Relaxed structures from a DFT study of Ca on Zr's site at the I2 stacking fault on (0001) in Zr (P63/mmc)

They can include metastable forms and reference structures, such as a clean host or a free molecule. Learned potentials proposed many of the starting structures, and made any amorphous part.

A guest at one site (CaZr119), relaxed in r2SCAN:
120
Lattice="9.7341 -5.62 0 0 11.24 0 -1.6224 -0.9367 25.819" pbc="T T T"
Zr 6.467 -3.737 2.546
Zr 4.867 -0.958 2.548
Zr 8.126 -0.926 2.547
Zr 3.262 1.883 2.545
Zr 6.469 1.881 2.548
Zr 1.604 4.694 2.548
Zr 4.863 4.662 2.548
Zr -0.002 7.469 2.546
Zr 3.261 7.501 2.547
Zr 1.599 -0.926 2.552
Zr -0.002 1.848 2.552
Zr 8.131 4.694 2.552
Zr 8.103 -2.807 5.098
Zr 3.248 0.002 5.098
Zr 6.487 -0.002 5.104
Zr 1.626 2.812 5.098
Zr 8.109 2.802 5.098
Zr 3.242 5.619 5.104
Zr 6.481 5.622 5.098
Zr 1.62 8.421 5.098
Zr 4.861 -2.81 5.153
Zr -0.002 -0.001 5.199
Zr 4.867 2.81 5.154
Zr -0.003 5.615 5.153
Zr 1.705 -0.993 7.641
Zr -0.007 1.973 7.641
Zr 8.016 4.628 7.642
Zr 6.53 -3.776 7.704
Zr 4.872 -0.906 7.706
Zr 8.07 -0.947 7.707
Zr 3.192 1.843 7.703
Zr 6.508 1.842 7.707
Zr 1.652 4.673 7.706
Zr 4.849 4.715 7.707
Zr -0.005 7.543 7.704
Zr 3.215 7.462 7.707
Zr 4.874 -2.822 10.269
Zr 8.064 -2.736 10.324
Ca -0.005 -0.003 10.259
Zr 3.326 -0.005 10.325
Zr 6.483 -0.005 10.315
Zr 8.06 2.733 10.322
Zr 4.848 2.799 10.269
Zr 1.659 2.883 10.325
Zr -0.006 5.632 10.269
Zr 3.237 5.617 10.315
Zr 6.397 5.614 10.322
Zr 1.662 8.352 10.324
Zr 3.261 -1.873 12.895
Zr 6.482 -1.869 12.905
Zr 8.125 0.93 12.904
Zr 4.882 0.952 12.905
Zr 6.487 3.745 12.897
Zr 0.008 3.761 12.895
Zr 3.265 3.752 12.905
Zr 1.622 6.548 12.905
Zr 4.868 6.571 12.904
Zr 8.072 -4.652 12.977
Zr 1.676 0.968 12.975
Zr 0.008 9.316 12.977
Zr 6.483 -3.737 15.506
Zr 1.631 -0.936 15.488
Zr 4.87 -0.926 15.488
Zr 8.113 -0.94 15.486
Zr 0.005 1.881 15.488
Zr 3.263 1.884 15.504
Zr 6.504 1.875 15.488
Zr 1.633 4.68 15.488
Zr 4.876 4.695 15.488
Zr 8.116 4.686 15.488
Zr 0.005 7.483 15.506
Zr 3.243 7.496 15.486
Zr 8.115 -4.685 18.084
Zr 3.247 -1.874 18.07
Zr 6.492 -1.869 18.078
Zr 1.627 0.939 18.082
Zr 4.871 0.941 18.079
Zr 8.113 0.932 18.078
Zr 0 3.749 18.07
Zr 3.25 3.748 18.079
Zr 6.496 3.75 18.071
Zr 1.627 6.556 18.078
Zr 4.864 6.56 18.078
Zr 0 9.371 18.084
Zr 6.49 -3.746 20.647
Zr 1.625 -0.936 20.644
Zr 4.868 -0.936 20.642
Zr 8.114 -0.937 20.647
Zr 0.002 1.875 20.644
Zr 6.491 1.875 20.642
Zr 1.623 4.684 20.642
Zr 4.87 4.684 20.642
Zr 0.001 7.493 20.647
Zr 3.245 7.495 20.647
Zr 3.246 1.874 20.653
Zr 8.113 4.684 20.652
Zr 8.111 -4.677 23.223
Zr 3.245 -1.867 23.219
Zr 6.483 -1.878 23.22
Zr 1.616 0.933 23.22
Zr 4.873 0.933 23.22
Zr 8.111 0.943 23.22
Zr 0.005 3.744 23.219
Zr 6.483 3.743 23.223
Zr 3.245 3.753 23.22
Zr 1.615 6.553 23.22
Zr 4.872 6.553 23.22
Zr 0.005 9.363 23.223
Zr 6.489 -3.747 25.798
Zr 1.623 -0.937 25.797
Zr 4.867 -0.936 25.797
Zr 8.112 -0.937 25.782
Zr 0 1.874 25.797
Zr 3.246 1.874 25.784
Zr 6.49 1.873 25.797
Zr 1.623 4.683 25.797
Zr 4.867 4.684 25.797
Zr 8.112 4.683 25.788
Zr 0 7.493 25.798
Zr 3.244 7.494 25.782

A guest at one site (CaZr119), relaxed in r2SCAN:
120
Lattice="9.7341 -5.62 0 0 11.24 0 -1.6224 -0.9367 25.819" pbc="T T T"
Zr 6.488 -3.748 2.532
Zr 1.621 -0.939 2.528
Zr 4.866 -0.939 2.528
Zr -0.003 1.873 2.528
Zr 6.491 1.872 2.528
Zr 1.62 4.684 2.528
Zr 4.866 4.685 2.528
Zr -0.002 7.493 2.532
Zr 8.11 -0.938 2.572
Zr 3.242 1.872 2.634
Zr 8.109 4.682 2.572
Zr 3.243 7.493 2.572
Zr 4.89 -2.813 5.114
Zr 8.096 -2.834 5.115
Zr 3.242 -0.1 5.091
Zr 0.025 0.015 5.113
Zr 6.458 0.014 5.114
Zr 8.122 2.786 5.116
Zr 1.534 2.858 5.091
Zr 4.949 2.857 5.09
Zr 0.009 5.641 5.114
Zr 3.241 5.586 5.114
Zr 6.473 5.641 5.116
Zr 1.593 8.428 5.115
Zr 6.483 -3.75 7.733
Zr 1.568 -0.992 7.725
Zr 4.908 -0.993 7.724
Zr 8.124 -0.95 7.709
Zr -0.075 1.854 7.725
Ca 3.238 1.87 7.677
Zr 6.551 1.855 7.724
Zr 1.594 4.747 7.724
Zr 4.881 4.746 7.724
Zr 8.088 4.67 7.709
Zr -0.006 7.489 7.733
Zr 3.239 7.51 7.709
Zr 4.857 -2.832 10.324
Zr 8.092 -2.803 10.324
Zr 3.24 -0.073 10.339
Zr -0.001 -0.001 10.318
Zr 6.478 -0.001 10.317
Zr 1.557 2.842 10.339
Zr 4.921 2.841 10.34
Zr 8.12 2.817 10.324
Zr -0.024 5.622 10.324
Zr 3.238 5.611 10.317
Zr 6.499 5.624 10.324
Zr 1.618 8.409 10.324
Zr 8.122 -4.676 12.905
Zr 3.25 -1.872 12.91
Zr 6.488 -1.867 12.904
Zr 1.631 0.942 12.89
Zr 4.867 0.942 12.891
Zr 8.111 0.944 12.905
Zr 3.25 3.744 12.891
Zr 0.004 3.75 12.91
Zr 6.497 3.751 12.908
Zr 1.628 6.553 12.904
Zr 4.873 6.553 12.905
Zr 0.012 9.372 12.905
Zr 6.496 -3.741 15.488
Zr 1.629 -0.927 15.487
Zr 4.875 -0.93 15.487
Zr 8.115 -0.933 15.491
Zr 0.011 1.874 15.487
Zr 3.249 1.876 15.483
Zr 6.493 1.877 15.487
Zr 1.632 4.687 15.487
Zr 4.872 4.684 15.487
Zr 8.118 4.687 15.49
Zr 0.008 7.496 15.488
Zr 3.249 7.494 15.491
Zr 8.115 -4.68 18.07
Zr 3.247 -1.871 18.072
Zr 6.491 -1.872 18.074
Zr 1.626 0.939 18.073
Zr 4.869 0.939 18.069
Zr 8.114 0.94 18.071
Zr 0.003 3.748 18.072
Zr 3.247 3.747 18.069
Zr 6.492 3.748 18.076
Zr 1.624 6.557 18.074
Zr 4.871 6.557 18.071
Zr 0.005 9.368 18.07
Zr 6.492 -3.751 20.641
Zr 1.625 -0.94 20.643
Zr 4.864 -0.932 20.64
Zr 8.12 -0.933 20.641
Zr -0.001 1.877 20.643
Zr 3.251 1.877 20.642
Zr 6.491 1.869 20.641
Zr 1.625 4.678 20.64
Zr 4.864 4.687 20.641
Zr 8.119 4.687 20.639
Zr -0.002 7.498 20.641
Zr 3.252 7.498 20.641
Zr 8.114 -4.683 23.22
Zr 3.243 -1.872 23.221
Zr 6.489 -1.873 23.207
Zr 1.623 0.937 23.214
Zr 4.866 0.938 23.22
Zr 8.112 0.937 23.221
Zr 0 3.745 23.221
Zr 3.246 3.745 23.22
Zr 6.491 3.747 23.208
Zr 1.623 6.556 23.207
Zr 4.867 6.557 23.221
Zr 0.001 9.368 23.22
Zr 6.49 -3.729 25.788
Zr 1.623 -0.912 25.799
Zr 4.883 -0.945 25.786
Zr 8.098 -0.945 25.788
Zr 0.022 1.861 25.799
Zr 3.224 1.861 25.799
Zr 6.49 1.891 25.789
Zr 1.623 4.701 25.786
Zr 4.882 4.675 25.789
Zr 8.096 4.674 25.787
Zr 0.016 7.486 25.788
Zr 3.231 7.485 25.788

A guest at one site (CaZr119), relaxed in r2SCAN:
120
Lattice="9.7341 -5.62 0 0 11.24 0 -1.6224 -0.9367 25.819" pbc="T T T"
Zr 6.487 -3.748 2.554
Zr 1.588 -0.986 2.558
Zr 4.897 -0.986 2.557
Zr 8.112 -0.939 2.558
Zr -0.06 1.868 2.558
Ca 3.242 1.872 2.557
Zr 6.546 1.868 2.558
Zr 1.595 4.734 2.557
Zr 4.891 4.735 2.558
Zr 8.107 4.681 2.558
Zr -0.002 7.492 2.554
Zr 3.243 7.494 2.558
Zr 4.876 -2.82 5.143
Zr 8.096 -2.818 5.144
Zr 0.018 0.01 5.148
Zr 6.466 0.009 5.147
Zr 8.122 2.802 5.143
Zr -0.004 5.633 5.143
Zr 3.241 5.595 5.147
Zr 6.488 5.633 5.143
Zr 1.608 8.421 5.144
Zr 3.242 -0.084 5.164
Zr 4.936 2.85 5.163
Zr 1.548 2.85 5.164
Zr 3.238 1.87 7.642
Zr 6.483 -3.751 7.737
Zr 1.614 -0.941 7.739
Zr 4.862 -0.942 7.74
Zr 8.103 -0.939 7.718
Zr -0.008 1.868 7.739
Zr 6.484 1.868 7.739
Zr 1.615 4.681 7.74
Zr 4.86 4.682 7.739
Zr 8.107 4.68 7.717
Zr -0.007 7.489 7.737
Zr 3.238 7.487 7.718
Zr 4.858 -2.816 10.313
Zr 8.104 -2.81 10.312
Zr -0.014 -0.008 10.319
Zr 3.237 0.011 10.3
Zr 6.491 -0.008 10.318
Zr 1.628 2.798 10.3
Zr 4.848 2.799 10.299
Zr 8.106 2.81 10.312
Zr -0.01 5.615 10.313
Zr 3.238 5.625 10.318
Zr 6.486 5.615 10.312
Zr 1.619 8.423 10.312
Zr 8.118 -4.679 12.9
Zr 3.251 -1.866 12.894
Zr 6.497 -1.87 12.901
Zr 1.631 0.942 12.897
Zr 4.872 0.942 12.894
Zr 8.12 0.941 12.901
Zr 0.009 3.749 12.894
Zr 3.252 3.749 12.894
Zr 6.494 3.75 12.894
Zr 1.629 6.561 12.901
Zr 4.875 6.562 12.901
Zr 0.007 9.369 12.9
Zr 6.497 -3.746 15.484
Zr 1.63 -0.935 15.482
Zr 4.87 -0.93 15.479
Zr 8.124 -0.932 15.481
Zr 0.006 1.879 15.482
Zr 3.254 1.879 15.482
Zr 6.495 1.874 15.479
Zr 1.63 4.683 15.479
Zr 4.87 4.688 15.479
Zr 8.12 4.688 15.48
Zr 0.004 7.5 15.484
Zr 3.255 7.502 15.481
Zr 8.117 -4.681 18.068
Zr 3.246 -1.87 18.067
Zr 6.491 -1.872 18.058
Zr 1.625 0.938 18.064
Zr 4.869 0.939 18.067
Zr 8.114 0.939 18.068
Zr 0.003 3.746 18.067
Zr 3.248 3.747 18.067
Zr 6.492 3.748 18.057
Zr 1.625 6.557 18.058
Zr 4.87 6.557 18.068
Zr 0.004 9.37 18.068
Zr 6.492 -3.734 20.633
Zr 1.624 -0.916 20.644
Zr 4.88 -0.941 20.63
Zr 8.104 -0.941 20.633
Zr 0.019 1.864 20.644
Zr 3.23 1.865 20.644
Zr 6.491 1.886 20.633
Zr 1.625 4.697 20.63
Zr 4.879 4.678 20.633
Zr 8.102 4.678 20.63
Zr 0.012 7.489 20.633
Zr 3.237 7.489 20.633
Zr 8.11 -4.683 23.198
Zr 3.245 -1.875 23.196
Zr 6.488 -1.873 23.226
Zr 4.868 0.937 23.197
Zr 8.111 0.937 23.199
Zr -0.001 3.748 23.196
Zr 3.245 3.748 23.197
Zr 6.49 3.747 23.226
Zr 1.622 6.555 23.226
Zr 4.867 6.556 23.199
Zr -0.001 9.365 23.198
Zr 1.623 0.937 23.288
Zr 3.257 -3.751 25.782
Zr 6.48 -3.756 25.783
Zr 1.622 -1.014 25.762
Zr -1.603 -0.925 25.783
Zr 4.847 -0.925 25.782
Zr -0.067 1.912 25.762
Zr 3.312 1.912 25.763
Zr 6.499 1.864 25.782
Zr -1.62 4.696 25.782
Zr 1.622 4.66 25.782
Zr 4.864 4.696 25.782
Zr -0.013 7.49 25.783

A guest at one site (CaZr119), relaxed in r2SCAN:
120
Lattice="9.7341 -5.62 0 0 11.24 0 -1.6224 -0.9367 25.819" pbc="T T T"
Zr 6.51 -3.76 2.572
Zr 1.691 -0.978 2.591
Zr 4.877 -0.927 2.571
Zr 8.098 -0.933 2.572
Zr 3.221 1.86 2.573
Zr 6.491 1.859 2.571
Zr -0.001 1.954 2.591
Zr 8.042 4.643 2.59
Zr 1.636 4.687 2.571
Zr 4.856 4.692 2.571
Zr -0.001 7.517 2.572
Zr 3.241 7.479 2.572
Zr 4.865 -2.812 5.122
Zr -0.003 -0.001 5.058
Zr 4.863 2.808 5.122
Zr -0.002 5.619 5.122
Zr 8.107 -2.809 5.155
Zr 3.245 -0.001 5.154
Zr 6.487 -0.001 5.152
Zr 1.621 2.811 5.154
Zr 8.108 2.806 5.154
Zr 3.243 5.619 5.152
Zr 6.484 5.619 5.154
Zr 1.62 8.425 5.155
Zr 6.467 -3.742 7.728
Zr 4.862 -0.957 7.726
Zr 1.596 -0.928 7.714
Zr 8.119 -0.931 7.726
Zr -0.006 1.847 7.714
Zr 3.254 1.879 7.727
Zr 6.467 1.877 7.726
Zr 1.602 4.689 7.726
Zr 4.859 4.662 7.726
Zr 8.127 4.692 7.713
Zr -0.007 7.472 7.728
Zr 3.253 7.497 7.726
Zr 4.862 -2.815 10.318
Zr 8.107 -2.814 10.304
Zr -0.007 -0.004 10.31
Zr 3.237 -0.005 10.303
Zr 6.483 -0.004 10.304
Zr 1.614 2.806 10.303
Zr 4.859 2.805 10.319
Zr 8.104 2.807 10.303
Zr -0.006 5.618 10.318
Zr 3.238 5.617 10.304
Zr 6.483 5.615 10.303
Zr 1.616 8.428 10.304
Zr 8.116 -4.677 12.893
Zr 3.249 -1.867 12.894
Zr 6.497 -1.87 12.894
Zr 1.628 0.94 12.89
Zr 4.874 0.936 12.894
Zr 8.114 0.944 12.894
Zr 0.008 3.747 12.894
Zr 3.248 3.753 12.894
Zr 6.497 3.751 12.897
Zr 1.629 6.561 12.894
Zr 4.875 6.555 12.894
Zr 0.007 9.367 12.893
Zr 6.497 -3.745 15.479
Zr 1.626 -0.935 15.479
Zr 4.874 -0.933 15.481
Zr 8.119 -0.932 15.471
Zr 0.004 1.876 15.479
Zr 3.249 1.876 15.471
Zr 6.494 1.879 15.481
Zr 1.629 4.687 15.481
Zr 4.874 4.685 15.481
Zr 8.119 4.687 15.477
Zr 0.005 7.499 15.479
Zr 3.252 7.497 15.471
Zr 8.114 -4.703 18.072
Zr 3.247 -1.884 18.06
Zr 6.504 -1.867 18.06
Zr 1.636 0.945 18.057
Zr 4.858 0.946 18.061
Zr 8.113 0.924 18.058
Zr 3.248 3.734 18.061
Zr -0.008 3.754 18.06
Zr 6.512 3.76 18.072
Zr 1.635 6.566 18.06
Zr 4.856 6.564 18.058
Zr -0.016 9.379 18.072
Zr 6.49 -3.744 20.617
Zr 1.626 -0.936 20.617
Zr 4.87 -0.935 20.619
Zr 8.114 -0.935 20.648
Zr 0.002 1.876 20.617
Zr 3.244 1.873 20.649
Zr 6.49 1.874 20.618
Zr 1.625 4.685 20.619
Zr 4.868 4.683 20.618
Zr 0.002 7.492 20.617
Zr 3.248 7.494 20.648
Zr 8.115 4.685 20.713
Zr 8.111 -4.603 23.188
Zr 3.256 -1.862 23.206
Zr 6.476 -1.869 23.206
Zr 1.6 0.923 23.205
Zr 4.87 0.923 23.206
Zr 8.112 0.961 23.206
Zr 6.422 3.708 23.188
Zr 0.015 3.751 23.206
Zr 3.235 3.756 23.206
Zr 1.619 6.543 23.206
Zr 4.888 6.544 23.206
Zr 0.069 9.326 23.188
Zr 3.243 -3.745 25.796
Zr 6.458 -3.7 25.797
Ca -1.622 -0.936 25.797
Zr 1.679 -0.934 25.797
Zr 4.868 -0.936 25.797
Zr 6.464 1.823 25.796
Zr 0.031 1.921 25.797
Zr 3.246 1.874 25.796
Zr -1.622 4.681 25.796
Zr 1.623 4.684 25.797
Zr 4.811 4.686 25.796
Zr 0.025 7.442 25.797
